Relaxed surfaces of RbKCuVSe4 (F222)

Miller indices refer to the conventional cell with roughly a = 5.6 Å, b = 13.6 Å, c = 23.9 Å. A slab's termination, or an adsorbate's site, needn't be the most stable one. Unless it was free, the lattice is the bulk crystal's, which may come from another functional.

A (001) slab (2 Cu, 2 K, 2 Rb, 8 Se and 2 V atoms), relaxed in r2SCAN with the first 6 atoms held:
16
Lattice="5.6269 0 0 2.8135 6.8326 0 0 0 25.2576" pbc="T T F"
Se 1.314 1.349 10.939
Se 7.127 5.483 10.939
K 4.22 3.416 11.294
Rb 0 0 13.935
Se 2.904 2.1 14.278
Se 5.537 4.733 14.278
K 1.407 3.416 8.213
Se 4.309 1.341 8.289
Se 4.131 5.491 8.289
V 0 0 9.603
Cu 2.813 0 9.622
Cu 1.407 3.416 15.615
V 4.22 3.416 15.633
Se 5.543 2.098 16.965
Se 2.898 4.735 16.965
Rb 2.813 0 17.214

A (011) slab (4 Cu, 4 K, 4 Rb, 16 Se and 4 V atoms), relaxed in r2SCAN:
32
Lattice="5.6269 0 0 0 13.8077 0 0 0 26.12" pbc="T T F"
Rb 5.418 0.44 8.106
Se 0.032 4.186 8.221
Se 1.388 11.052 8.295
K 1.581 7.415 8.355
Se 2.626 1.763 9.474
Se 4.402 8.686 9.55
V 1.325 3.58 10.007
Cu 4.147 3.574 9.989
V 0.084 10.499 10.093
Cu 2.891 10.497 10.086
Se 2.658 5.348 10.644
Se 4.388 12.277 10.715
Se 0.003 2.979 11.791
Se 1.4 9.938 11.895
K 1.512 13.6 12.217
Rb 5.531 6.708 12.274
Rb 2.718 3.718 13.846
K 4.325 10.635 13.903
Se 4.213 0.489 14.225
Se 2.816 7.447 14.329
Se 1.575 11.957 15.405
Se 5.472 5.079 15.476
Cu 0.078 13.737 16.034
V 2.897 13.735 16.027
V 4.138 6.847 16.113
Cu 1.334 6.853 16.131
Se 1.588 1.741 16.571
Se 5.44 8.664 16.646
K 4.395 3.012 17.765
Se 4.201 13.182 17.825
Se 2.846 6.24 17.899
Rb 2.604 9.986 18.014

A (111) slab (6 Cu, 6 K, 6 Rb, 24 Se and 6 V atoms), relaxed in r2SCAN with the first 16 atoms held:
48
Lattice="7.3892 0 0 1.0712 12.2775 0 0 0 30.1463" pbc="T T F"
Se 5.57 1.102 13.035
Cu 3.695 5.863 13.174
Rb 7.389 7.511 13.531
Se 1.748 10.588 13.481
Se 1.907 4.363 13.752
V 7.389 11.726 14.445
K 2.623 1.083 14.799
Se 5.641 10.291 14.851
Se 4.342 6.776 15.301
Rb 6.318 3.664 15.359
V 2.623 5.312 15.716
Se 7.066 0.369 16.413
K 2.623 9.541 16.633
Se 0.905 6.473 16.701
Cu 6.318 11.175 16.988
Se 3.34 3.635 17.111
Se 0.482 2.279 8.093
Cu 5.626 6.708 8.258
Se 3.809 11.636 8.37
Rb 2.051 8.828 8.459
Se 3.796 5.431 8.551
K 4.736 1.934 9.274
V 1.099 0.55 9.388
Se 7.73 11.465 9.787
Se 6.548 7.712 10.056
Rb 1.085 4.543 10.475
V 4.677 6.334 10.567
Se 1.952 1.372 11.397
K 4.826 10.769 11.463
Se 3.09 7.593 11.596
Cu 0.021 0.015 11.917
Se 5.345 4.653 11.928
Se 3.637 0.123 18.275
Cu 1.537 4.736 18.269
Se 6.94 9.417 18.493
Rb 5.155 6.318 18.697
Se 6.993 3.379 18.796
K 0.482 0.294 19.623
V 5.369 10.66 19.566
Se 3.443 9.34 20.035
Se 2.336 5.457 20.431
V 0.463 4.164 20.814
Rb 4.309 2.654 21.185
K 8.047 8.094 21.409
Se 6.34 11.411 21.595
Se 6.296 5.445 21.85
Cu 4.475 10.17 21.869
Se 0.95 2.37 22.084

A (131) slab (6 Cu, 6 K, 6 Rb, 24 Se and 6 V atoms), relaxed in r2SCAN with the first 18 atoms held:
48
Lattice="10.8593 0 0 2.1868 12.1285 0 0 0 27.8559" pbc="T T F"
Cu 5.504 7.227 11.729
Cu 8.747 1.033 12.605
Se 6.732 2.352 12.693
K 3.317 2.688 12.849
Se 10.762 2.321 12.901
V 3.317 6.969 13.48
Se 12.325 8.326 13.483
Rb 8.747 8.637 13.726
Se 5.169 8.269 13.869
Se 6.877 11.633 13.944
K 3.317 11.249 14.112
V 6.56 0.775 14.356
Se 10.617 11.568 14.384
Rb 6.56 5.042 14.986
Se 9.998 5.393 14.955
Se 3.123 5.37 15.116
Cu 11.99 6.71 15.232
Cu 4.374 0.517 16.107
Se 7.575 6.09 7.931
Cu 9.493 7.233 8.238
Se 11.27 2.953 9.331
K 8.021 3.247 9.665
V 7.632 7.318 9.921
Se 5.917 8.793 9.959
Se 9.694 8.527 10.087
Rb 2.419 9.319 10.225
Se 9.083 0.081 10.385
K 7.842 11.461 10.736
V 11.006 1.322 10.839
Se 2.027 0.035 10.92
Se 3.511 5.925 11.441
Rb 10.968 5.501 11.654
Se 7.505 5.881 11.689
Se 2.366 1.859 16.135
K 9.793 2.263 16.12
Se 6.396 1.788 16.409
V 9.747 6.37 17.028
Se 7.873 7.669 17.009
Rb 4.254 8.309 17.209
K 9.622 10.452 17.431
Se 11.635 7.658 17.467
Se 2.334 11.314 17.574
V 2.211 0.374 17.864
Se 6.159 11.079 17.864
Rb 2.024 4.515 18.354
Se 9.496 4.697 18.495
Cu 0.274 0.418 19.469
Se 2.2 1.495 19.917

A (101) slab (8 Cu, 8 K, 8 Rb, 32 Se and 8 V atoms), relaxed in r2SCAN:
64
Lattice="12.3241 0 0 0 13.6652 0 0 0 27.2942" pbc="T T F"
Se 5.972 11.815 8.054
Se 12.165 12.038 8.176
Rb 9.056 13.4 8.42
Se 8.595 9.348 8.698
K 2.924 10.653 8.653
Se 2.339 0.955 8.791
Cu 6.18 3.395 9.625
Cu 0.23 6.832 9.585
V 6.912 10.496 9.631
V 0.704 13.417 9.74
Se 11.099 5.385 10.528
Se 5.279 9.103 10.531
Se 11.39 1.147 10.632
Se 4.739 4.813 10.623
K 10.887 10.487 10.803
Rb 4.757 13.451 10.796
Se 7.504 2.12 10.937
Se 1.418 8.191 10.949
Rb 7.952 6.929 11.002
K 1.761 3.162 11.164
Se 7.814 11.822 11.322
Se 1.607 12.091 11.431
V 5.945 3.446 12.137
V 12.205 6.792 12.077
Cu 6.196 10.358 12.364
Cu 12.303 13.55 12.455
K 10.377 3.311 13.133
Rb 4.143 7.06 13.174
Se 10.708 8.121 13.16
Se 4.486 2.117 13.262
Se 7.117 4.724 13.607
Se 0.993 5.468 13.561
Se 4.565 11.556 13.687
Se 10.689 12.3 13.733
Se 7.196 8.949 14.032
Rb 7.539 0.228 14.12
Se 0.974 1.288 14.134
K 1.304 10.143 14.162
Cu 11.703 6.718 14.839
Cu 5.486 3.525 14.93
V 5.737 10.279 15.157
V 11.801 13.625 15.217
Se 10.075 5.258 15.863
Se 3.867 4.99 15.973
K 9.921 9.995 16.13
Rb 3.73 0.097 16.292
Se 10.264 1.358 16.345
Se 4.177 8.952 16.357
K 0.795 3.654 16.491
Rb 6.925 6.619 16.498
Se 0.292 7.98 16.663
Se 6.943 11.646 16.671
Se 6.403 2.27 16.763
Se 0.583 12.217 16.766
V 10.977 6.584 17.554
Cu 11.452 0 17.709
V 4.77 3.664 17.663
Cu 5.502 10.228 17.67
Se 9.343 7.787 18.503
Se 3.087 2.515 18.597
K 8.757 3.82 18.641
Rb 2.626 6.567 18.874
Se 11.841 5.205 19.119
Se 5.71 4.982 19.24

A (121) slab (10 Cu, 10 K, 10 Rb, 40 Se and 10 V atoms), relaxed in r2SCAN with the first 40 atoms held:
80
Lattice="12.3241 0 0 -2.5691 17.5153 0 0 0 28.7224" pbc="T T F"
Se 9.458 10.422 12.143
Cu 0 0 12.224
Cu 5.52 4.379 12.224
V -1.285 8.758 12.224
V 4.235 13.137 12.224
Se -0.945 15.737 12.163
Se 3.87 6.126 12.298
Se 5.843 11.499 12.287
Se 5.242 15.157 12.64
Se 0.94 2.154 12.754
Rb 2.915 9.374 12.992
K 8.448 13.754 12.995
Rb 7.483 1.098 13.593
K 0.665 5.474 13.59
Se 2.627 12.719 13.809
Se 8.131 17.188 13.973
Se 10.1 3.378 14.28
Se -0.302 8.693 14.301
V 11.682 1.713 14.361
Se 6.486 4.455 14.424
V 4.877 6.092 14.361
Cu 10.397 10.471 14.361
Cu 3.593 14.85 14.361
Se 1.944 16.597 14.435
Se 5.885 8.113 14.777
Se -0.987 12.625 14.891
Rb 3.557 2.329 15.129
K 9.09 6.71 15.132
Rb 5.556 11.569 15.73
K -1.262 15.946 15.728
Se 3.269 5.675 15.946
Se 8.773 10.144 16.11
Se 0.34 1.649 16.438
Se 8.173 13.849 16.417
Cu 11.04 3.427 16.498
Cu 4.235 7.806 16.498
V 9.755 12.185 16.498
V 2.951 16.563 16.498
Se 2.586 9.553 16.573
Se 4.559 14.926 16.561
Cu 6.173 1.283 7.99
Se 4.731 3.015 8.042
Se -0.277 16.077 8.583
Rb 6.361 15.374 9.309
K 2.045 1.711 9.537
Se 9.299 13.867 9.714
Se 7.504 0.942 9.795
Se 11.467 0.103 9.961
V 5.955 2.749 10.016
Se 3.237 13.215 10.057
V -1.937 15.821 10.07
Cu 4.878 11.695 10.251
Se 7.109 4.642 10.45
Se 0.33 9.174 10.73
K 10.103 3.171 10.939
Rb 2.17 16.355 11.02
K -0.269 12.429 11.109
Rb 7.054 7.984 11.465
Se 4.535 2.243 11.728
Se 10.155 6.675 11.856
Se 6.424 1.114 16.9
Se -0.306 5.567 16.992
K 6.857 17.402 17.101
K -0.467 8.94 17.631
Rb 1.817 12.851 17.66
Rb 6.362 4.58 17.871
Se 1.303 16.199 17.974
Se 9.45 3.15 18.257
Cu 9.104 13.608 18.471
V 10.53 5.094 18.659
Se 8.986 6.925 18.725
V 3.545 9.463 18.683
Se -1.605 12.054 18.67
Se 5.054 7.688 18.788
Se 4.659 11.387 19.106
K 7.491 9.851 19.185
Rb 2.217 5.888 19.346
Se 1.839 9.202 20.118
Cu 10.222 6.657 20.605
Se -0.713 4.888 20.719

A (121) slab (16 Cu, 16 K, 16 Rb, 64 Se and 16 V atoms), relaxed in r2SCAN with the first 32 atoms held:
128
Lattice="12.3241 0 0 -2.5691 17.5153 0 0 0 35.1335" pbc="T T F"
Rb 5.556 11.569 15.73
K -1.262 15.946 15.728
Se 3.269 5.675 15.946
Se 8.773 10.144 16.11
Se 0.34 1.649 16.438
Se 8.173 13.849 16.417
Cu 11.04 3.427 16.498
Cu 4.235 7.806 16.498
V 9.755 12.185 16.498
V 2.951 16.563 16.498
Se 2.586 9.553 16.573
Se 4.559 14.926 16.561
Se 6.527 1.069 16.914
Se -0.345 5.581 17.028
Rb 1.63 12.801 17.266
K 7.164 17.181 17.269
Rb 6.198 4.524 17.867
K -0.62 8.901 17.865
Se 1.343 16.146 18.083
Se 9.415 3.1 18.247
Cu 4.877 0.762 18.635
V 10.397 5.14 18.635
Se 8.815 6.805 18.554
V 3.593 9.519 18.635
Se -1.587 12.12 18.575
Cu 9.113 13.898 18.635
Se 3.228 2.509 18.71
Se 5.201 7.882 18.698
Se 4.6 11.54 19.051
Se -2.272 16.052 19.165
Rb 2.272 5.756 19.404
K 7.806 10.137 19.406
Cu 6.09 1.22 8.027
Se 4.701 2.996 8.052
Se -0.267 16.088 8.685
Rb 6.363 15.353 9.279
K 1.999 1.744 9.555
Se 9.311 13.857 9.706
Se 7.442 0.894 9.819
Se 11.444 0.09 9.957
V 5.925 2.728 10.027
Se 3.225 13.322 9.977
V -1.959 15.812 10.133
Cu 4.709 11.645 10.194
Se 7.108 4.606 10.447
Se 0.445 9.114 10.832
K 10.126 3.18 10.983
K -0.264 12.382 11.14
Rb 2.09 16.362 11.073
Rb 7.094 7.946 11.458
Se 4.495 2.261 11.743
Se 10.245 6.605 11.865
Se 9.515 10.321 12.148
V 4.2 13.173 12.139
Cu 12.268 0.05 12.218
Cu 5.511 4.396 12.224
Se 5.761 11.379 12.169
Se 3.867 6.152 12.271
V -1.192 8.669 12.291
Se -1.079 15.704 12.281
Se 5.287 15.115 12.622
Se 0.862 2.232 12.741
K 8.559 13.632 12.962
Rb 2.83 9.342 13.173
Rb 7.436 1.111 13.544
K 0.645 5.522 13.687
Se 2.577 12.795 13.676
Se 8.072 17.227 13.962
Se 10.036 3.375 14.328
V 4.858 6.106 14.339
Cu 3.615 14.86 14.343
V 11.637 1.734 14.373
Se 6.48 4.471 14.409
Se -0.312 8.628 14.444
Cu 10.41 10.432 14.374
Se 1.947 16.608 14.439
Se 5.871 8.124 14.754
Se -0.982 12.6 14.894
K 9.127 6.755 15.084
Rb 3.52 2.342 15.152
K 0.052 1.838 19.96
Rb 4.213 14.98 20.037
Se 1.983 9.128 20.219
Se 7.474 13.558 20.358
Se 11.381 5.055 20.707
Se 1.311 13.038 20.723
Se 6.874 17.259 20.66
Se 5.851 0.822 20.831
V 4.243 2.454 20.784
Cu 9.771 6.856 20.762
Cu 2.945 11.266 20.792
V 8.464 15.593 20.761
Se 5.265 4.454 21.242
K 8.463 3.04 21.502
Se 10.798 8.917 21.454
Rb 0.315 16.192 21.51
K -1.789 12.367 21.898
Rb 4.801 8.124 22.205
Se 2.651 2 22.385
Se 8.046 6.591 22.413
Se 9.418 15.502 22.843
Se 2.075 6.005 22.915
Se 7.648 10.364 22.922
V 2.151 13.012 22.886
Cu 7.825 17.302 22.862
Cu 3.612 4.139 22.968
V 9.141 8.51 22.951
Se 3.772 11.372 23.057
Se 11.399 1.92 23.362
Se 3.081 15.046 23.355
K 6.135 13.764 23.489
K 11.303 5.292 23.994
Rb 1.128 9.263 24.208
Rb 5.697 0.978 24.279
Se 0.442 12.633 24.285
Se 6.222 17.06 24.618
Cu 8.612 9.979 24.928
V 9.88 1.483 25.011
Se 8.355 3.33 25.027
V 2.915 5.864 25.077
Se 10.021 8.23 25.139
Se 4.399 4.072 25.25
K 6.861 6.24 25.547
Se 4.021 7.771 25.576
Rb 1.567 2.26 25.768
Se 1.158 5.602 26.453
Cu 9.57 3.086 26.925
Se 10.927 1.298 27.092

A (121) slab (10 Cu, 10 K, 10 Rb, 40 Se and 10 V atoms), relaxed in r2SCAN with the first 40 atoms held:
80
Lattice="12.3241 0 0 -2.5691 17.5153 0 0 0 28.6481" pbc="T T F"
Se 2.267 1.839 12.089
Cu 0.642 3.617 12.15
Cu 6.162 7.996 12.15
V -0.642 12.375 12.15
Se 10.1 14.04 12.069
V 4.877 16.754 12.15
Se 4.513 9.743 12.224
Se 6.486 15.117 12.213
Se 8.454 1.259 12.565
Se 1.582 5.772 12.68
Rb 3.557 12.991 12.918
K 9.09 17.372 12.921
Rb 8.125 4.715 13.519
K 1.307 9.092 13.516
Se 3.269 16.337 13.734
Se 11.342 3.29 13.899
Se 10.742 6.995 14.206
Se 0.34 12.31 14.226
Cu 6.804 0.952 14.287
V 0 5.331 14.287
Se 7.128 8.072 14.35
V 5.52 9.71 14.287
Cu -1.285 14.088 14.287
Se 5.155 2.699 14.361
Se 6.527 11.73 14.703
Se -0.345 16.243 14.817
Rb 4.199 5.947 15.055
K 9.733 10.328 15.058
K 1.949 2.047 15.653
Rb 6.198 15.186 15.656
Se 3.912 9.292 15.871
Se 9.415 13.761 16.036
Se 8.815 17.467 16.343
V 6.162 2.665 16.424
Se 0.982 5.266 16.363
Cu -0.642 7.044 16.424
Cu 4.877 11.423 16.424
V -1.927 15.802 16.424
Se 7.77 1.028 16.487
Se 3.228 13.17 16.498
Se 5.624 5.95 8.12
Se 2.833 2.035 8.48
Rb 9.523 1.712 9.07
K 2.782 5.312 9.47
Se 0.007 0.005 9.7
Se -0.168 3.768 9.884
V 1.214 1.907 10.008
Se 3.885 16.843 9.994
V 6.674 6.183 10.051
Se 8.328 4.606 10.176
Cu 5.572 15.368 10.157
Se 7.61 8.278 10.258
Rb 5.412 2.566 10.694
Se 0.971 12.791 10.656
K 0.275 16.055 10.711
K 10.573 6.907 10.774
Rb 7.69 11.512 11.305
Se 5.171 5.805 11.8
Se 10.805 10.297 11.798
Se 7.093 4.812 16.949
Se 0.338 9.183 16.913
K 10.239 3.587 17.001
Rb 2.387 16.354 17.432
K 0.16 12.562 17.525
Rb 7.067 8.464 17.716
Se 4.451 2.175 17.995
Se 10.065 6.817 18.182
Cu 5.551 4.083 18.424
Cu 9.74 17.22 18.397
V -1.123 8.73 18.598
V 4.176 13.131 18.607
Se -0.961 15.678 18.607
Se 9.72 10.614 18.718
Se 5.698 11.375 18.736
Se 5.269 15.079 19.003
K 8.132 13.53 19.103
Rb 2.86 9.579 19.216
Se 2.463 12.877 20.038
Se -0.004 8.469 20.637
Cu -1.326 10.291 20.562

A (122) slab (12 Cu, 12 K, 12 Rb, 48 Se and 12 V atoms), relaxed in r2SCAN with the first 46 atoms held:
96
Lattice="13.8077 0 0 6.7621 16.3604 0 0 0 30.0726" pbc="T T F"
Se 15.377 8.706 12.191
Se 10.8 6.805 12.324
V 6.904 0.968 12.481
Cu 10.285 9.148 12.481
Se 6.388 3.186 12.77
Rb 10.06 3.484 12.928
Se 5.193 9.462 12.907
K 14.045 5.658 13.05
Se 11.847 16.074 13.107
Se 3.858 5.953 13.201
Cu 0 0 13.502
V 3.381 8.18 13.502
Se 13.331 2.356 13.669
Se 8.722 0.41 13.767
K 3.144 2.522 13.954
Rb 10.51 12.876 14.076
Se 18.758 14.95 14.233
Se 14.182 13.05 14.366
V 10.285 7.213 14.523
Cu 13.666 15.393 14.523
Se 9.769 9.431 14.812
Se 8.574 15.707 14.949
Rb 13.441 9.729 14.971
Se 8.466 5.959 15.149
K 17.426 11.903 15.093
Se 7.239 12.197 15.243
Cu 3.381 6.245 15.544
V 6.762 14.425 15.544
Se 16.712 8.601 15.711
Se 12.103 6.655 15.809
K 6.525 8.767 15.996
Rb 7.129 2.76 16.118
Se 15.377 4.835 16.275
Se 10.8 2.935 16.408
Cu 10.285 5.277 16.566
V 13.666 13.457 16.566
Se 13.15 15.676 16.854
Se 5.193 5.591 16.992
Rb 16.822 15.974 17.013
K 14.045 1.788 17.135
Se 11.847 12.204 17.191
Se 3.858 2.082 17.285
V 3.381 4.31 17.587
Cu 6.762 12.49 17.587
Se 6.286 14.846 17.753
Se 15.485 12.9 17.851
Rb 7.025 10.644 8.023
Se 10.948 9.996 8.182
Cu 10.98 12.254 8.255
Se 15.331 12.596 8.283
Se 18.958 13.292 8.733
Se 17.67 9.793 9.114
K 14.3 9.584 9.159
V 17.2 12.042 9.42
Rb 3.508 0.383 9.994
Se 10.186 13.253 10.131
Se 7.375 0.53 10.185
Se 12.028 2.558 10.24
V 10.433 10.898 10.301
Cu 6.804 2.658 10.61
K 17.664 15.79 10.647
Se 1.837 3.161 10.893
Se 8.499 9.994 11.092
Rb 13.673 13.555 11.055
Se 7.187 16.023 11.154
V 13.816 1.935 11.447
Cu 17.204 10.112 11.452
Se 12.14 10.478 11.734
Se 16.848 12.494 11.683
K 6.392 12.777 11.879
Rb 7.105 6.81 12.067
K 9.955 14.791 17.82
Rb 10.558 8.85 18.226
Se 14.02 9.162 18.427
Se 4.931 11.155 18.355
V 10.342 3.3 18.64
Cu 13.655 11.54 18.636
Se 9.949 5.565 18.959
K 17.141 8.156 18.981
Se 8.581 11.713 18.954
Se 8.495 2.123 19.239
Cu 3.503 2.629 19.457
Rb 13.352 5.825 19.565
Se 6.989 8.292 19.588
V 6.704 10.654 19.686
Se 12.14 2.592 19.791
K 6.909 4.906 19.818
Se 2.985 4.775 19.886
V 13.707 9.64 20.689
Se 13.258 11.899 20.982
Rb 16.691 12.231 21.066
Se 11.941 8.445 21.449
Cu 6.401 9.085 21.628
Se 15.6 9.041 21.758
K 10.184 11.089 21.829
Se 6.301 11.323 21.907

A (110) slab (8 Cu, 8 K, 8 Rb, 32 Se and 8 V atoms), relaxed in r2SCAN with the first 28 atoms held:
64
Lattice="7.3892 0 0 0 23.9973 0 0 0 28.0346" pbc="T T F"
Cu 5.247 0 12.28
Cu 1.552 5.999 12.28
Rb 5.247 7.685 12.28
V 5.247 11.999 12.28
K 1.552 13.671 12.28
Rb 5.247 16.312 12.28
V 1.552 17.998 12.28
K 1.552 22.325 12.28
Se 3.499 10.682 12.981
Se 7.223 19.341 12.996
Se 3.428 1.317 13.153
Se 7.154 4.656 13.163
Se 5.994 13.315 14.008
Se 2.268 16.655 13.999
Se 2.2 7.342 14.165
Se 5.923 22.681 14.181
V 4.175 0 14.881
K 0.481 1.672 14.881
Rb 4.175 4.313 14.881
V 0.481 5.999 14.881
K 0.481 10.327 14.881
Cu 4.175 11.999 14.881
Cu 0.481 17.998 14.881
Rb 4.175 19.684 14.881
Se 6.151 7.342 15.598
Se 2.428 22.681 15.582
Se 2.357 13.315 15.755
Se 6.083 16.655 15.764
Se 5.826 1.295 8.073
Se 2.2 4.521 8.08
Se 4.217 7.416 9.034
Rb 6.225 4.501 9.104
Se 0.697 22.618 9.119
K 2.661 1.536 9.456
Rb 6.251 19.948 9.598
V 2.654 5.949 9.73
V 6.401 23.99 9.772
K 2.397 9.965 9.876
Cu 2.431 18.026 9.905
Se 0.755 7.141 10.349
Se 4.523 22.747 10.397
Se 0.755 16.647 10.489
Se 4.492 13.328 10.618
Se 3.343 19.346 11.488
Se 7.16 1.293 11.57
Se 3.474 4.716 11.553
Se 6.984 10.732 11.587
Se 5.004 1.332 16.711
Se 1.271 4.627 16.725
Se 4.879 10.753 16.805
Se 1.301 19.19 16.822
Cu 6.989 6.034 17.246
K 6.964 21.895 17.239
K 6.75 13.794 17.318
Cu 3.368 23.883 17.263
Rb 3.137 7.872 17.408
V 3.123 12.034 17.467
V 6.845 17.969 17.52
Rb 3.217 16.552 17.955
Se 1.304 10.663 18.215
Se 5.224 19.412 18.185
Se 3.87 13.391 19.241
Se 7.35 16.553 19.179
Cu 2.145 12.051 19.788

A (133) slab (8 Cu, 8 K, 8 Rb, 32 Se and 8 V atoms), relaxed in r2SCAN with the first 24 atoms held:
64
Lattice="10.8593 0 0 -4.299 13.1214 0 0 0 29.9189" pbc="T T F"
Se -3.982 12.724 12.197
K 3.317 12.309 12.256
Se -0.242 12.544 12.604
V 2.187 0.716 12.933
V -1.056 6.919 13.743
Se 7.952 8.226 14.108
Rb 4.374 8.461 14.425
Se 0.796 8.068 14.464
Cu 0 0 14.552
Rb 2.187 4.661 14.679
Se 5.625 5.007 14.743
Se -1.251 4.941 14.892
Se 8.844 1.247 14.989
Se 2.015 1.162 15.181
K 5.43 1.529 15.229
Cu 7.616 6.202 15.361
Se 2.503 11.291 15.434
K -1.056 10.876 15.494
Se 6.244 11.111 15.841
V 4.374 12.405 16.171
V 5.43 5.486 16.98
Se 3.578 6.793 17.345
Se 7.281 6.635 17.702
Rb 0 7.028 17.662
Se 2.986 7.575 8.033
Rb 2.558 11.38 8.086
Cu 8.437 3.05 8.287
Se 6.595 4.306 8.603
Cu 5.024 8.377 8.57
Se 4.743 0.999 8.943
K 3.306 4.298 9.095
Se 8.573 1.021 9.268
V 6.533 2.188 9.698
V 3.189 8.242 10.314
Se 5.298 9.335 10.599
Se 1.516 9.694 10.856
Rb -2.039 9.951 11.242
Cu 4.361 1.403 11.288
Se -0.863 6.445 11.478
Rb 6.591 6.021 11.665
Se 3.116 6.42 11.663
Se 2.374 2.7 11.769
Se 6.403 2.514 11.943
Cu 1.106 7.673 12.132
K 9.862 2.87 12.209
Cu 2.193 11.696 17.788
Se 1.226 3.643 17.89
Rb 8.658 3.259 18.118
Se 5.212 3.51 18.098
Se 0.178 12.969 18.143
K 1.13 0.192 18.427
Se 4.212 12.832 18.41
Cu 3.231 4.774 18.606
Se -1.911 9.916 18.616
K 5.413 9.356 18.665
Se 1.84 9.654 18.991
V -0.037 10.986 19.343
V 1.027 4.044 20.188
Se -0.815 5.298 20.581
Se 2.897 5.168 20.946
Rb 4.247 1.78 21.062
Se 0.802 2.053 21.192
Se -0.231 11.395 21.526
K 0.783 7.958 21.593
